Relaxed structures: Fm-3m Rb2O(111) on R-3m RbHoO2(0001)

7 cells of Rb2O(111) on 12 of RbHoO2(0001), with [12-3] along [01-10]; the film is strained by −4.9% and −4.9% in the plane and +8.3% along its normal. The learned potential PET-MAD placed the film on the substrate, for up to three pairs of terminations. DFT then relaxed up to 6 Å on each side of the interface, with the rest of the substrate held and the rest of the film rigid, and the same atoms of each slab alone.

The interface (36 Ho, 107 O and 106 Rb atoms), relaxed in r2SCAN+rVV10:
249
Lattice="-10.3366 5.9678 0 -10.3366 -5.9678 0 0 0 56" pbc="T T F"
Rb -8.743 -3.061 7.615
Rb -17.357 -0.077 7.615
Rb -10.466 -0.077 7.615
Rb -3.575 -0.077 7.615
Rb -12.189 2.907 7.615
Rb -5.298 2.907 7.615
O -6.959 -4.015 9.455
O -15.572 -1.031 9.455
O -8.681 -1.031 9.455
O -1.79 -1.031 9.455
O -10.404 1.953 9.455
O -3.513 1.953 9.455
O -10.297 -3.952 9.563
O -18.911 -0.968 9.563
O -12.02 -0.968 9.563
O -5.129 -0.968 9.563
O -13.742 2.016 9.563
O -6.851 2.016 9.563
Ho -12.055 -4.968 10.556
Ho -13.778 -1.984 10.556
Ho -6.887 -1.984 10.556
Ho -15.5 1 10.556
Ho -8.609 1 10.556
Ho -10.332 3.984 10.556
Ho -8.63 -4.98 10.701
Ho -10.353 -1.996 10.701
Ho -3.462 -1.996 10.701
Ho -12.076 0.988 10.701
Ho -5.185 0.988 10.701
Ho -6.907 3.972 10.701
O -15.485 -2.969 11.829
O -12.098 -3.003 11.777
O -8.594 -2.969 11.829
O -5.207 -3.003 11.777
O -17.207 0.015 11.829
O -13.821 -0.019 11.777
O -10.316 0.015 11.829
O -6.93 -0.019 11.777
O -3.425 0.015 11.829
O -0.039 -0.019 11.777
O -12.039 2.999 11.829
O -8.653 2.965 11.777
Rb -10.337 -3.979 13.878
Rb -6.891 -3.979 13.878
Rb -15.505 -0.995 13.878
Rb -12.059 -0.995 13.878
Rb -8.614 -0.995 13.878
Rb -5.168 -0.995 13.878
Rb -1.723 -0.995 13.878
Rb -13.782 1.989 13.878
Rb -10.337 1.989 13.878
Rb -6.891 1.989 13.878
Rb -3.446 1.989 13.878
Rb -8.614 4.973 13.878
O -8.614 -4.973 15.978
O -13.782 -1.989 15.978
O -10.337 -1.989 15.978
O -6.891 -1.989 15.978
O -3.446 -1.989 15.978
O -15.505 0.995 15.978
O -12.059 0.995 15.978
O -8.614 0.995 15.978
O -5.168 0.995 15.978
O -1.723 0.995 15.978
O -10.337 3.978 15.978
O -6.891 3.979 15.978
Ho -12.059 -2.984 17.116
Ho -8.614 -2.984 17.116
Ho -5.168 -2.984 17.116
Ho -17.228 0 17.116
Ho -13.782 0 17.116
Ho -10.337 0 17.116
Ho -6.891 0 17.116
Ho -3.446 0 17.116
Ho 0 0 17.116
Ho -12.059 2.984 17.116
Ho -8.614 2.984 17.116
Ho -5.168 2.984 17.116
O -10.337 -3.979 18.253
O -6.891 -3.979 18.253
O -15.505 -0.995 18.253
O -12.059 -0.995 18.253
O -8.614 -0.995 18.253
O -5.168 -0.995 18.253
O -1.723 -0.995 18.253
O -13.782 1.989 18.253
O -10.337 1.989 18.253
O -6.891 1.989 18.253
O -3.446 1.989 18.253
O -8.614 4.973 18.253
Rb -8.614 -4.973 20.353
Rb -13.782 -1.989 20.353
Rb -10.337 -1.989 20.353
Rb -6.891 -1.989 20.353
Rb -3.446 -1.989 20.353
Rb -15.505 0.995 20.353
Rb -12.059 0.995 20.353
Rb -8.614 0.995 20.353
Rb -5.168 0.995 20.353
Rb -1.723 0.995 20.353
Rb -10.337 3.978 20.353
Rb -6.891 3.979 20.353
O -12.038 -2.976 22.441
O -8.627 -2.996 22.421
O -10.354 -0.004 22.415
O -3.471 -0.019 22.443
O -12.076 2.971 22.432
O -5.141 -2.96 22.484
O -20.627 -0.001 22.476
O -17.252 -0.021 22.453
O -13.774 0.012 22.457
O -6.857 0.036 22.51
O -8.572 2.997 22.518
O -5.209 2.964 22.465
Ho -13.77 -3.983 23.522
Ho -6.875 -3.966 23.522
Ho -15.497 -0.991 23.54
Ho -8.6 -0.977 23.515
Ho -10.323 1.995 23.537
Ho -12.043 4.97 23.525
Ho -10.346 -3.992 23.627
Ho -12.089 -1.012 23.586
Ho -5.171 -1 23.7
Ho -13.803 1.987 23.651
Ho -6.908 1.973 23.71
Ho -8.628 4.961 23.679
O -1.736 0.988 24.636
O -13.796 -2.014 24.664
O -10.308 -1.972 24.714
O -6.938 -2.012 24.662
O -8.695 0.942 24.71
O -15.543 0.973 24.685
O -12.034 1.011 24.716
O -10.384 3.96 24.692
O -8.559 -4.926 24.775
O -17.158 -1.946 24.814
O -5.086 1.025 24.799
O -13.712 4 24.766
Rb -15.315 -2.934 26.542
Rb -8.558 -2.829 26.474
Rb -10.512 -0.072 26.472
Rb -17.138 0.098 26.534
Rb -3.116 0.077 26.578
Rb -11.94 2.952 26.557
Rb -12.196 -2.824 28.463
Rb -14.107 1.295 28.647
Rb -10.458 5.065 28.639
Rb -5.324 -0.451 28.966
Rb -9.04 0.715 29.139
Rb -16.934 -2.056 29.334
Rb -7.83 -3.728 29.475
O -2.462 0.563 29.587
O -11.262 2.301 29.731
O -14.365 -1.163 29.944
O -9.849 -1.961 30.091
O -5.416 -2.868 30.357
O -18.759 -0.258 30.425
O -6.837 1.431 30.488
Rb -13.143 4 30.806
Rb -11.88 -0.229 30.862
Rb -4.227 2.214 30.991
Rb -10.583 -4.509 31.125
Rb -16.139 0.515 31.358
Rb -9.074 3.175 31.354
Rb -7.424 -1.115 31.471
Rb -5.347 -2.826 33.317
Rb -9.947 -1.986 33.334
Rb -14.244 -1.21 33.347
Rb -18.747 -0.226 33.343
Rb -6.857 1.506 33.333
Rb -2.535 0.5 33.398
Rb -11.44 2.225 33.382
O -10.365 -4.549 34.433
O -7.412 -1.139 34.433
O -11.842 -0.286 34.433
O -16.272 0.567 34.433
O -4.458 2.272 34.433
O -8.888 3.124 34.433
O -13.318 3.977 34.433
Rb -7.904 -3.698 35.481
Rb -12.334 -2.846 35.481
Rb -16.764 -1.993 35.481
Rb -4.95 -0.288 35.481
Rb -9.38 0.565 35.481
Rb -13.81 1.417 35.481
Rb -10.857 4.827 35.481
Rb -10.364 -4.549 37.57
Rb -7.41 -1.139 37.57
Rb -11.84 -0.286 37.57
Rb -16.27 0.566 37.57
Rb -4.457 2.272 37.57
Rb -8.887 3.124 37.57
Rb -13.317 3.977 37.57
O -7.904 -3.696 38.626
O -12.334 -2.844 38.626
O -16.764 -1.991 38.626
O -4.951 -0.286 38.626
O -9.381 0.567 38.626
O -13.811 1.419 38.626
O -10.857 4.829 38.626
Rb -5.443 -2.846 39.674
Rb -9.873 -1.993 39.674
Rb -14.303 -1.14 39.674
Rb -18.733 -0.288 39.674
Rb -2.489 0.565 39.674
Rb -6.919 1.417 39.674
Rb -11.349 2.27 39.674
Rb -7.903 -3.696 41.763
Rb -12.333 -2.844 41.763
Rb -16.763 -1.991 41.763
Rb -4.949 -0.286 41.763
Rb -9.379 0.566 41.763
Rb -13.809 1.419 41.763
Rb -10.856 4.829 41.763
O -5.443 -2.844 42.819
O -9.873 -1.991 42.819
O -14.303 -1.139 42.819
O -18.733 -0.286 42.819
O -2.49 0.567 42.819
O -6.92 1.419 42.819
O -11.349 2.272 42.819
Rb -10.363 -4.552 43.909
Rb -7.41 -1.142 43.909
Rb -11.84 -0.289 43.909
Rb -16.27 0.564 43.909
Rb -4.456 2.269 43.909
Rb -8.886 3.121 43.909
Rb -13.316 3.974 43.909
Rb -5.436 -2.845 46.027
Rb -9.866 -1.992 46.027
Rb -14.296 -1.14 46.027
Rb -18.726 -0.287 46.027
Rb -2.483 0.565 46.027
Rb -6.913 1.418 46.027
Rb -11.343 2.27 46.027
O -10.364 -4.551 47.066
O -7.41 -1.141 47.066
O -11.84 -0.288 47.066
O -16.27 0.564 47.066
O -4.457 2.269 47.066
O -8.887 3.122 47.066
O -13.317 3.974 47.066
Rb -7.899 -3.704 48.316
Rb -12.329 -2.851 48.316
Rb -16.759 -1.999 48.316
Rb -4.946 -0.294 48.316
Rb -9.376 0.559 48.316
Rb -13.806 1.412 48.316
Rb -10.853 4.822 48.316

The strained slab of Fm-3m Rb2O(111) alone (35 O and 70 Rb atoms), relaxed in r2SCAN+rVV10:
105
Lattice="-10.3366 5.9678 0 -10.3366 -5.9678 0 0 0 33.6" pbc="T T F"
Rb -7.907 -3.702 7.197
Rb -12.335 -2.848 7.194
Rb -16.767 -1.996 7.197
Rb -4.952 -0.29 7.194
Rb -9.383 0.562 7.198
Rb -13.812 1.414 7.196
Rb -10.858 4.823 7.196
O -5.445 -2.848 8.371
O -9.876 -1.996 8.372
O -14.305 -1.143 8.371
O -18.735 -0.291 8.374
O -2.492 0.562 8.37
O -6.922 1.415 8.373
O -11.352 2.267 8.373
Rb -10.37 -4.553 9.427
Rb -7.414 -1.143 9.427
Rb -11.845 -0.291 9.428
Rb -16.273 0.562 9.427
Rb -4.46 2.268 9.426
Rb -8.891 3.12 9.431
Rb -13.322 3.974 9.427
Rb -5.445 -2.847 11.547
Rb -9.875 -1.994 11.546
Rb -14.306 -1.142 11.547
Rb -18.735 -0.288 11.546
Rb -2.492 0.564 11.548
Rb -6.921 1.416 11.546
Rb -11.352 2.269 11.546
O -10.368 -4.551 12.618
O -7.414 -1.141 12.618
O -11.844 -0.288 12.618
O -16.274 0.564 12.618
O -4.461 2.27 12.618
O -8.891 3.122 12.618
O -13.321 3.975 12.618
Rb -7.906 -3.7 13.666
Rb -12.336 -2.848 13.666
Rb -16.766 -1.995 13.666
Rb -4.953 -0.29 13.666
Rb -9.383 0.562 13.666
Rb -13.813 1.415 13.666
Rb -10.86 4.825 13.666
Rb -10.366 -4.551 15.755
Rb -7.413 -1.141 15.755
Rb -11.843 -0.288 15.755
Rb -16.273 0.564 15.755
Rb -4.46 2.269 15.755
Rb -8.89 3.122 15.755
Rb -13.32 3.974 15.755
O -7.907 -3.698 16.811
O -12.336 -2.846 16.811
O -16.766 -1.993 16.811
O -4.953 -0.288 16.811
O -9.383 0.564 16.811
O -13.813 1.417 16.811
O -10.86 4.827 16.811
Rb -5.445 -2.848 17.86
Rb -9.875 -1.995 17.86
Rb -14.305 -1.143 17.86
Rb -18.735 -0.29 17.86
Rb -2.492 0.562 17.86
Rb -6.922 1.415 17.86
Rb -11.352 2.268 17.86
Rb -7.905 -3.698 19.948
Rb -12.335 -2.846 19.948
Rb -16.765 -1.993 19.948
Rb -4.952 -0.288 19.948
Rb -9.382 0.564 19.948
Rb -13.812 1.417 19.948
Rb -10.858 4.827 19.948
O -5.445 -2.846 21.005
O -9.875 -1.993 21.005
O -14.305 -1.141 21.005
O -18.735 -0.288 21.005
O -2.492 0.564 21.005
O -6.922 1.417 21.005
O -11.352 2.27 21.005
Rb -10.366 -4.554 22.094
Rb -7.412 -1.144 22.094
Rb -11.842 -0.291 22.094
Rb -16.272 0.562 22.094
Rb -4.459 2.267 22.094
Rb -8.889 3.119 22.094
Rb -13.319 3.972 22.094
Rb -5.439 -2.847 24.213
Rb -9.868 -1.994 24.213
Rb -14.298 -1.142 24.213
Rb -18.728 -0.289 24.213
Rb -2.485 0.563 24.213
Rb -6.915 1.416 24.213
Rb -11.345 2.268 24.213
O -10.366 -4.553 25.251
O -7.413 -1.143 25.251
O -11.843 -0.29 25.251
O -16.273 0.562 25.251
O -4.46 2.267 25.251
O -8.89 3.12 25.251
O -13.319 3.972 25.251
Rb -7.902 -3.706 26.501
Rb -12.332 -2.853 26.501
Rb -16.762 -2.001 26.501
Rb -4.949 -0.296 26.501
Rb -9.379 0.557 26.501
Rb -13.809 1.409 26.501
Rb -10.855 4.82 26.501
